Relaxed surfaces of MgIn2Se4 (I-4)

Miller indices refer to the conventional cell with roughly a = 5.8 Å, c = 11.6 Å. A slab's termination, or an adsorbate's site, needn't be the most stable one. Unless it was free, the lattice is the bulk crystal's, which may come from another functional.

A (100) slab (12 In, 6 Mg and 24 Se atoms), relaxed in r2SCAN+rVV10 with the first 18 atoms held:
42
Lattice="5.8345 0 0 0 11.573 0 0 0 32.0935" pbc="T T F"
Se 4.501 1.553 13.021
Se 1.35 4.233 13.005
Se 4.251 7.34 13.238
Se 1.567 10.02 13.254
Mg 0 0 14.588
In 2.917 2.893 14.588
In 0 5.786 14.588
Se 1.584 7.34 15.938
Se 4.268 10.02 15.922
Se 1.334 1.553 16.155
Se 4.484 4.233 16.172
In 2.917 0 17.505
Mg 2.917 5.786 17.505
In 0 8.68 17.505
Se 1.35 4.233 18.839
Se 4.501 1.553 18.856
Se 4.251 7.34 19.072
Se 1.567 10.02 19.089
Se 4.366 1.266 6.978
Se 1.503 4.442 7.057
In 2.942 2.763 8.354
Mg 5.519 0.366 8.926
In 0.334 5.253 9.082
Se 1.534 7.32 10.075
Se 4.268 10.017 10.078
Se 1.424 1.614 10.261
Se 4.279 4.138 10.296
In 2.891 0.015 11.661
Mg 2.923 5.817 11.678
In 5.826 8.687 11.675
Mg 5.828 0.031 20.415
In 2.926 2.901 20.419
In 0.026 5.801 20.432
Se 1.493 7.4 21.832
Se 4.473 9.925 21.797
Se 1.383 1.534 22.018
Se 4.484 4.23 22.016
In 2.583 11.039 23.011
Mg 3.233 6.152 23.167
In 5.81 8.549 23.739
Se 1.414 10.228 25.036
Se 4.386 7.052 25.115
